Relaxed surfaces of Nb6O13Ba4 (I4mm)

Miller indices refer to the conventional cell with roughly a = 4.2 Å, c = 37.9 Å. A slab's termination, or an adsorbate's site, needn't be the most stable one. Unless it was free, the lattice is the bulk crystal's, which may come from another functional.

A (001) slab (4 Ba, 6 Nb and 13 O atoms, net moment 0.5 μB), relaxed in r2SCAN with the first 8 atoms held:
23
Lattice="4.157 0 0 0 4.157 0 0 0 32.2276" pbc="T T F"
Nb 0 0 14.096
O 2.078 0 14.206
O 0 2.078 14.206
Ba 2.078 2.078 16.16
O 0 0 16.252
Nb 0 0 18.231
O 2.078 0 18.255
O 0 2.078 18.255
O 0 0 7.968
Ba 2.078 2.078 8.085
Nb 0 0 10.03
O 2.078 0 9.956
O 0 2.078 9.956
Nb 2.078 0 12.087
Nb 0 2.078 12.087
O 2.078 2.078 12.085
Ba 2.078 2.078 20.236
O 0 0 20.291
Nb 0 0 22.342
O 2.078 0 22.33
O 0 2.078 22.33
Ba 2.078 2.078 24.228
O 0 0 24.298

A (101) slab (12 Ba, 18 Nb and 39 O atoms, net moment 2.4 μB), relaxed in r2SCAN with the first 25 atoms held:
69
Lattice="4.157 0 0 -2.0785 19.0588 0 0 0 27.9825" pbc="T T F"
O 0 9.473 11.818
Ba 2.078 11.424 12.032
O 2.078 13.986 12.313
O 0 16.038 12.538
Nb 2.078 16.126 12.548
Nb 0 18.148 12.77
Nb 0 1.086 12.989
O 2.078 1.196 13.001
O 0 3.229 13.224
Nb 0 5.197 13.44
O 2.078 5.221 13.443
O 0 7.229 13.663
O 2.078 9.246 13.884
Nb 0 9.269 13.887
O 0 11.257 14.105
Ba 0 13.967 14.402
O 2.078 15.812 14.605
O 0 17.924 14.836
Nb 2.078 17.921 14.836
O 0 0.969 15.067
Ba 2.078 2.911 15.28
O 0 4.994 15.509
Ba 2.078 6.984 15.727
O 0 9.02 15.95
Ba 2.078 10.97 16.164
Ba 2.076 11.928 8.116
O -0.001 16.503 8.23
O 2.077 14.426 8.493
Nb 2.078 16.504 8.475
O 2.078 1.615 8.598
Nb 0 18.578 8.624
Nb 0 1.538 8.853
O 0 3.669 9.16
Nb 0 5.585 9.49
O 2.078 5.632 9.454
O -0.001 7.639 9.564
Nb -0.001 9.596 9.77
O 2.077 9.707 9.752
O -0.003 11.694 9.896
Ba -0.001 14.411 10.255
O 2.079 16.311 10.447
O 0 18.383 10.638
Nb 2.078 18.406 10.578
O 0 1.437 10.866
Ba 2.079 3.33 11.08
O 0 5.453 11.42
Ba 2.078 7.457 11.567
O 2.078 13.552 16.609
O 0 15.599 16.677
Nb 2.078 15.718 16.769
Nb 0 17.699 16.991
O 2.078 0.756 17.122
Nb 0 0.602 17.174
O 0 2.774 17.373
Nb 0 4.767 17.607
O 2.078 4.765 17.569
O 0 6.775 17.678
O 2.078 8.816 17.942
O 0 10.859 18.035
Nb 0 8.97 18.082
Ba 0 13.627 18.467
O 2.078 15.393 18.778
Nb 2.078 17.505 18.93
O 0 17.486 19.055
O 0 0.559 19.209
Ba 2.078 2.378 19.268
O 0 4.602 19.516
Ba 2.078 6.708 19.68
O 0 8.365 19.834

A (100) slab (20 Ba, 30 Nb and 65 O atoms, net moment 2 μB), relaxed in r2SCAN:
115
Lattice="4.157 0 0 0 37.8903 0 0 0 24.1139" pbc="T T F"
O 2.078 2.068 7.638
O 2.078 35.779 7.735
O 0 18.934 7.816
Nb 0 2.016 7.908
O 0 4.196 7.947
O 0 8.17 7.946
O 2.078 16.818 7.86
Nb 2.078 18.936 7.939
O 2.078 21.07 7.897
Nb 2.078 37.883 7.911
O 2.078 6.163 8.043
O 2.078 10.182 8.033
Ba 0 15.035 7.975
Ba 0 22.852 8.014
O 2.078 25.221 8.029
O 2.078 29.158 8.018
Ba 0 31.2 8.047
Nb 0 35.811 7.986
Nb 0 6.128 8.079
Nb 0 10.224 8.086
O 0 12.141 8.059
Ba 0 27.109 8.051
O 0 33.72 8.209
O 2.078 14.753 9.811
Nb 0 0.041 9.878
O 2.078 0.024 9.937
O 0 2.151 9.921
Ba 2.078 4.05 9.915
Nb 2.078 16.936 9.89
Nb 0 18.92 9.903
Nb 2.078 20.88 9.927
O 2.078 23.077 9.947
O 0 6.162 10.01
Ba 2.078 8.156 9.961
O 0 10.146 10.018
Ba 2.078 12.184 9.961
O 0 16.797 9.972
O 0 21.041 9.991
O 0 25.073 9.98
Nb 2.078 25.058 9.96
O 0 29.195 9.988
Nb 2.078 29.198 9.971
O 2.078 31.232 9.954
Ba 2.078 33.939 9.981
O 0 35.832 9.962
O 2.078 27.143 10.057
Nb 2.078 0.032 12.057
Nb 0 2.013 12.057
O 2.078 2.13 12.057
O 0 4.141 12.057
Nb 0 6.123 12.057
O 2.078 6.141 12.057
O 0 8.172 12.057
Nb 0 10.219 12.057
O 2.078 10.207 12.057
O 0 12.232 12.057
Ba 0 15.019 12.057
O 2.078 16.781 12.057
O 0 18.902 12.057
Nb 2.078 18.903 12.057
O 2.078 21.013 12.057
Ba 0 22.941 12.057
O 2.078 25.088 12.057
Ba 0 27.101 12.057
O 2.078 29.225 12.057
Ba 0 31.169 12.057
O 0 33.765 12.057
O 2.078 35.815 12.057
Nb 0 35.907 12.057
O 0 6.162 14.104
O 0 10.146 14.096
O 0 16.797 14.142
O 0 21.041 14.123
O 0 25.073 14.134
O 2.078 27.143 14.057
O 0 29.195 14.126
Nb 2.078 29.198 14.143
Ba 2.078 33.939 14.133
Nb 0 0.041 14.236
O 2.078 0.024 14.177
O 0 2.151 14.193
Ba 2.078 4.05 14.199
Ba 2.078 8.156 14.153
Ba 2.078 12.184 14.153
Nb 2.078 16.936 14.224
Nb 0 18.92 14.21
Nb 2.078 20.88 14.187
O 2.078 23.077 14.167
Nb 2.078 25.058 14.154
O 2.078 31.232 14.16
O 0 35.832 14.152
O 2.078 14.753 14.303
O 0 33.72 15.905
Nb 0 6.128 16.034
Nb 0 10.224 16.028
O 2.078 6.163 16.071
O 2.078 10.182 16.081
O 0 12.141 16.055
Ba 0 15.035 16.139
Ba 0 22.852 16.1
O 2.078 25.221 16.085
Ba 0 27.109 16.063
O 2.078 29.158 16.096
Ba 0 31.2 16.067
Nb 0 35.811 16.128
Nb 0 2.016 16.206
O 0 4.196 16.167
O 0 8.17 16.168
Nb 2.078 18.936 16.175
O 2.078 21.07 16.217
Nb 2.078 37.883 16.203
O 2.078 16.818 16.254
O 0 18.934 16.298
O 2.078 35.779 16.379
O 2.078 2.068 16.476

A (103) slab (12 Ba, 18 Nb and 39 O atoms, net moment 2.9 μB), relaxed in r2SCAN with the first 26 atoms held:
69
Lattice="4.157 0 0 -2.0785 19.9449 0 0 0 27.6545" pbc="T T F"
O 0 2.652 11.849
O 0 9.052 11.767
O 2.078 15.976 11.857
Ba 2.078 10.916 12.38
Nb 0 4.533 12.467
O 2.078 4.556 12.475
O 0 17.994 12.522
Nb 2.078 17.991 12.521
O 0 6.475 13.107
O 0 0.06 13.183
O 2.078 13.365 13.186
Nb 0 8.424 13.748
O 2.078 8.402 13.741
Ba 2.078 1.916 13.794
O 0 15.326 13.832
Nb 2.078 15.41 13.859
O 0 3.906 14.449
O 0 10.324 14.373
Nb 0 17.341 14.495
Ba 2.078 5.807 15.075
Nb 2.078 19.25 15.123
Ba 0 12.913 15.226
O 0 19.355 15.158
O 0 7.753 15.715
O 0 1.353 15.797
O 2.078 14.676 15.806
O 0 4.177 7.943
O 0 19.341 8.465
Ba 2.078 12.215 8.607
Nb 0 5.801 8.723
O 2.078 5.912 8.732
Nb 2.078 19.458 8.673
O 0 7.855 9.133
O 0 1.379 9.228
Ba 2.078 3.076 9.446
O 2.078 14.574 9.463
Nb 0 9.648 9.809
O 2.078 9.777 9.827
O 0 16.543 9.906
Nb 2.078 16.531 9.943
O 0 11.643 10.348
Nb 0 18.605 10.415
O 0 5.275 10.562
Nb 0 0.599 11.139
O 2.078 0.664 11.202
Ba 2.078 7.138 11.156
Ba 0 14.18 11.306
Ba 2.078 9.617 16.3
Nb 0 3.257 16.438
O 2.078 3.265 16.408
O 0 16.638 16.472
Nb 2.078 16.63 16.531
O 0 5.2 16.925
O 2.078 12.082 17.012
O 2.078 18.703 17.23
O 2.078 7.113 17.617
Ba 2.078 0.676 17.716
Nb 0 7.244 17.782
O 0 13.964 17.881
Nb 2.078 13.997 17.95
O 0 9.095 18.133
O 0 2.71 18.268
Nb 0 15.996 18.375
Ba 2.078 4.712 18.918
Nb 2.078 17.805 19.03
Ba 0 11.604 19.147
O 0 6.294 19.374
O 0 17.814 19.381
O 2.078 13.043 19.586

A (112) slab (16 Ba, 24 Nb and 52 O atoms, net moment 6.8 μB), relaxed in r2SCAN with the first 37 atoms held:
92
Lattice="5.8788 0 0 0 19.1718 0 0 0 27.1065" pbc="T T F"
Ba 2.939 3.12 11.429
O 0 3.21 11.443
Nb 0 5.166 11.746
O 1.47 15.944 11.931
O 4.409 15.944 11.931
O 0 7.186 12.06
Ba 2.939 7.168 12.057
Nb 1.47 18.041 12.257
Nb 4.409 18.041 12.257
Nb 0 9.215 12.375
O 1.47 0.963 12.582
O 4.409 0.963 12.582
Ba 2.939 11.131 12.672
O 0 11.191 12.681
O 2.939 13.678 13.067
Ba 0 13.885 13.099
O 1.47 4.965 13.202
O 4.409 4.965 13.202
Nb 2.939 15.806 13.397
O 0 17.818 13.709
O 1.47 8.967 13.823
O 4.409 8.967 13.823
Nb 2.939 0.629 14.017
Ba 0 2.669 14.333
O 2.939 2.759 14.348
Nb 2.939 4.716 14.651
O 1.47 15.493 14.836
O 4.409 15.493 14.836
Ba 0 6.717 14.962
O 2.939 6.736 14.964
Nb 1.47 17.59 15.161
Nb 4.409 17.59 15.161
Nb 2.939 8.764 15.279
O 1.47 0.513 15.486
O 4.409 0.513 15.486
Ba 0 10.68 15.576
O 2.939 10.74 15.586
O 0 18.746 7.959
O 1.476 9.907 8.305
O 4.402 9.907 8.305
Nb 2.939 1.485 8.366
O 2.939 3.713 8.503
Ba 0 3.559 8.627
Ba 0 7.901 9.007
Nb 2.939 5.619 9.05
O 1.446 16.48 9.134
O 4.433 16.48 9.134
O 2.939 7.564 9.24
Nb 1.428 18.489 9.248
Nb 4.451 18.489 9.248
Nb 2.939 9.813 9.377
O 1.412 1.487 9.64
O 4.467 1.487 9.64
Ba 0 11.629 9.663
O 2.939 11.629 10.037
Ba 2.939 14.478 10.062
O 1.404 5.376 10.247
O 4.475 5.376 10.247
O 0 14.18 10.332
Nb 0 16.181 10.397
O 2.939 18.278 10.788
O 1.445 9.359 11.024
O 4.434 9.359 11.024
Nb 0 1.045 11.097
Ba 2.939 13.461 15.908
O 1.469 4.607 15.98
O 4.41 4.607 15.98
O 0 13.212 16.082
Nb 0 15.39 16.346
O 2.939 17.314 16.623
O 1.529 8.559 16.731
O 4.35 8.559 16.731
Nb 0 0.153 16.948
O 0 2.282 17.085
Nb 0 4.126 17.631
Ba 2.939 2.03 17.795
O 0 6.402 17.837
O 1.435 15.01 17.763
O 4.444 15.01 17.763
Ba 2.939 6.01 17.992
Nb 0 8.305 17.975
Nb 1.45 17.194 18.1
Nb 4.429 17.194 18.1
O 0 10.343 18.268
Ba 2.939 10.291 18.428
O 1.419 19.104 18.371
O 4.46 19.104 18.371
O 1.451 4.075 18.718
O 4.427 4.075 18.718
Ba 0 12.917 18.76
O 2.939 12.896 18.945
Nb 2.939 14.898 19.053

A (114) slab (16 Ba, 24 Nb and 52 O atoms, net moment 4.1 μB), relaxed in r2SCAN with the first 36 atoms held:
92
Lattice="5.8788 0 0 2.9394 19.8363 0 0 0 26.8127" pbc="T T F"
Nb 2.939 7.164 11.321
O 1.47 2.839 11.518
O 4.409 2.839 11.518
Nb 2.939 18.267 11.689
Ba 5.879 9.016 11.896
O 2.939 9.073 11.914
O 4.409 13.885 11.868
O 7.349 13.885 11.868
Ba 2.939 0.402 12.3
O 5.879 0.489 12.328
Nb 4.409 15.912 12.497
Nb 7.349 15.912 12.497
O 1.47 6.706 12.718
O 4.409 6.706 12.718
O 5.879 11.478 12.66
Ba 2.939 11.677 12.722
Nb 5.879 2.38 12.914
O 4.409 17.936 13.125
O 7.349 17.936 13.125
Nb 5.879 13.534 13.298
Ba 2.939 4.315 13.515
O 5.879 4.332 13.52
O 2.939 15.479 13.901
Nb 5.879 6.293 14.129
O 1.47 1.967 14.325
O 4.409 1.967 14.325
Nb 5.879 17.395 14.496
Ba 2.939 8.145 14.703
O 5.879 8.202 14.721
O 4.409 13.014 14.675
O 7.349 13.014 14.675
Ba 2.939 19.367 15.108
O 5.879 19.454 15.135
Nb 4.409 15.041 15.304
Nb 7.349 15.041 15.304
O 2.939 10.607 15.467
O 6.386 6.971 7.324
Ba 2.788 5.88 7.926
O 2.938 17.224 8.344
Nb 5.763 8.126 8.576
O 1.526 3.79 8.914
O 4.326 3.813 8.902
O 6.053 9.981 9.143
Nb 5.879 19.054 9.075
Ba 2.847 10.001 9.19
O 4.387 14.821 9.167
O 7.371 14.818 9.17
O 2.945 1.341 9.544
Ba 5.882 1.525 9.455
Nb 4.356 16.778 9.588
Nb 7.399 16.777 9.59
Ba 5.875 12.754 9.762
O 4.389 7.504 9.897
O 1.512 7.588 9.932
Nb 2.945 3.218 10.01
O 2.956 12.351 10.033
O 4.342 18.879 10.289
O 7.416 18.877 10.291
Nb 2.941 14.374 10.409
Ba 5.878 5.163 10.694
O 2.933 5.257 10.788
O 5.879 16.359 11.085
O 1.432 5.849 15.391
O 4.449 5.849 15.392
Ba 5.879 10.835 15.395
Nb 2.94 1.547 15.698
O 4.422 17.047 15.982
O 7.335 17.047 15.983
Nb 2.939 12.662 16.132
O 2.94 3.506 16.17
Ba 5.879 3.567 16.441
O 5.879 14.518 16.708
O 1.475 1.152 17.137
O 4.403 1.151 17.136
Nb 2.94 5.43 17.059
O 2.94 7.419 17.259
O 4.429 12.036 17.412
O 7.328 12.038 17.412
Nb 2.939 16.362 17.39
Ba 5.88 7.166 17.674
Nb 5.878 0.454 18.1
O 1.475 5.104 18.074
O 4.405 5.104 18.075
Nb 4.385 14.122 18.139
Nb 7.374 14.121 18.141
Ba 2.938 9.903 18.159
Ba 5.879 17.978 18.208
O 2.939 18.442 18.193
O 5.886 9.77 18.627
O 4.397 15.986 18.724
O 7.36 15.986 18.724
Nb 5.878 11.702 18.788

A (116) slab (16 Ba, 24 Nb and 52 O atoms, net moment 4.7 μB), relaxed in r2SCAN with the first 33 atoms held:
92
Lattice="5.8788 0 0 0 20.8969 0 0 0 26.4595" pbc="T T F"
O 1.47 3.728 11.521
O 4.409 3.728 11.521
Nb 1.47 17.792 11.583
Nb 4.409 17.792 11.583
Nb 2.939 8.041 11.907
Ba 2.939 1.208 11.969
O 0 1.291 12.008
Nb 2.939 15.328 12.057
O 1.47 19.713 12.477
O 4.409 19.713 12.477
Ba 0 9.799 12.725
Nb 0 3.086 12.843
O 2.939 9.853 12.751
O 0 17.174 12.916
O 1.47 7.399 13.23
O 4.409 7.399 13.23
O 1.47 14.628 13.352
O 4.409 14.628 13.352
O 0 4.939 13.706
Ba 2.939 4.923 13.698
O 0 12.136 13.813
Nb 2.939 18.993 13.763
Ba 2.939 12.325 13.901
O 1.47 2.488 14.186
O 4.409 2.488 14.186
Nb 1.47 16.551 14.247
Nb 4.409 16.551 14.247
Nb 0 6.8 14.572
Ba 0 20.865 14.634
O 2.939 0.051 14.673
Nb 0 14.088 14.722
O 1.47 18.473 15.142
O 4.409 18.473 15.142
O 0.623 8.4 8.006
O 1.438 17.258 8.09
O 4.446 17.257 8.092
Ba 2.832 7.265 8.331
O 4.074 9.791 8.293
Ba 2.944 15.175 8.401
Nb 2.943 0.468 8.56
O 0.007 14.76 8.692
Nb 1.473 19.063 8.883
Nb 4.407 19.063 8.886
O 1.538 5.008 9.061
O 4.342 5.034 9.055
Nb 5.591 9.381 9.24
Ba 0.013 2.682 9.285
Nb 0.003 16.591 9.301
O 2.948 2.496 9.359
O 1.401 0.158 9.771
O 4.483 0.157 9.772
O 0.141 11.067 10.045
Nb 2.957 4.312 10.063
Ba 2.777 11.088 10.12
O 2.94 18.456 10.252
O 4.515 8.495 10.61
O 1.556 8.651 10.601
O 1.505 15.898 10.669
O 4.374 15.9 10.667
Ba 0.026 6.109 11.015
O 2.943 6.21 11.13
O 2.947 13.38 11.141
Ba 5.857 13.624 11.112
Nb 0.001 20.236 11.053
Nb 2.925 1.865 15.487
Ba 2.963 8.527 15.454
O 0.013 8.652 15.482
O 2.94 15.89 15.581
O 1.577 6.201 15.768
O 4.527 6.161 15.865
O 1.43 13.306 16.002
O 4.451 13.306 16.003
O 2.973 3.739 16.281
Ba 5.794 3.719 16.331
O 2.942 10.959 16.406
Ba 0.01 11.083 16.37
Nb 0.001 17.624 16.471
O 1.465 1.324 16.86
O 4.397 1.308 16.88
Nb 1.417 15.25 17.017
Nb 4.462 15.251 17.017
Nb 2.706 5.537 17.248
Nb 2.941 12.843 17.203
Ba 2.94 19.127 17.484
O 0.005 19.57 17.526
Nb 5.877 0.507 17.738
O 1.461 17.112 17.704
O 4.419 17.112 17.705
O 3.131 7.236 17.965
Ba 5.702 7.194 18.081
O 0.001 14.602 18.181
O 1.258 5.072 18.278

A (116) slab (16 Ba, 24 Nb and 52 O atoms, net moment 4 μB), relaxed in r2SCAN with the first 33 atoms held:
92
Lattice="5.8788 0 0 0 20.8969 0 0 0 26.3373" pbc="T T F"
O 1.47 19.663 11.399
O 4.409 19.663 11.399
Nb 1.47 12.83 11.46
Nb 4.409 12.83 11.46
Nb 2.939 3.079 11.785
Ba 2.939 17.143 11.847
Nb 2.939 10.366 11.935
O 0 17.227 11.886
O 1.47 14.752 12.355
O 4.409 14.752 12.355
Ba 0 4.837 12.603
O 2.939 4.892 12.629
Nb 0 19.021 12.721
O 0 12.212 12.794
O 1.47 2.438 13.108
O 4.409 2.438 13.108
O 1.47 9.666 13.23
O 4.409 9.666 13.23
Nb 2.939 14.032 13.641
O 0 20.875 13.584
Ba 2.939 20.858 13.576
O 0 7.174 13.691
Ba 2.939 7.363 13.779
Nb 1.47 11.59 14.125
Nb 4.409 11.59 14.125
O 1.47 18.423 14.064
O 4.409 18.423 14.064
Nb 0 1.839 14.45
Ba 0 15.903 14.512
Nb 0 9.126 14.6
O 2.939 15.986 14.55
O 1.47 13.511 15.02
O 4.409 13.511 15.02
O 0 2.895 8.036
O 1.433 12.286 7.971
O 4.445 12.286 7.971
Ba 2.939 2.127 8.174
Ba 2.939 10.195 8.27
Nb 2.939 16.376 8.424
O 0 9.793 8.572
Nb 1.472 14.091 8.76
Nb 4.407 14.091 8.76
O 1.552 0.01 8.923
O 4.327 0.01 8.923
Ba 0 18.585 9.135
Nb 0 11.613 9.181
Nb 0 4.237 9.274
O 2.939 18.395 9.254
O 1.4 16.082 9.648
O 4.478 16.082 9.648
Nb 2.939 20.189 9.958
O 0 6.069 10.117
Ba 2.939 6.127 10.09
O 2.939 13.491 10.129
O 1.529 3.676 10.401
O 4.349 3.676 10.401
O 1.508 10.936 10.546
O 4.371 10.936 10.546
Ba 0 1.146 10.829
Nb 0 15.269 10.931
O 2.939 1.277 10.96
O 2.939 8.419 11.031
Ba 0 8.628 10.991
O 0 3.683 15.243
Ba 2.939 3.519 15.359
Nb 2.939 17.822 15.353
O 2.939 10.927 15.458
O 1.409 1.218 15.658
O 4.47 1.218 15.658
O 1.428 8.342 15.88
O 4.451 8.342 15.88
O 2.939 19.679 16.068
Ba 0 6.109 16.221
O 2.939 6.001 16.319
Nb 0 12.668 16.349
Ba 0 19.699 16.326
O 1.49 17.232 16.763
O 4.388 17.232 16.763
Nb 1.415 10.29 16.893
Nb 4.464 10.29 16.893
Nb 2.939 7.874 17.082
Nb 2.939 0.528 17.271
Ba 2.939 14.171 17.369
O 0 14.614 17.385
O 1.461 12.151 17.579
O 4.418 12.151 17.579
Nb 0 16.451 17.589
O 2.939 2.382 17.681
Ba 0 2.083 18.115
O 0 9.645 18.059
O 1.446 0.045 18.204
O 4.433 0.045 18.204
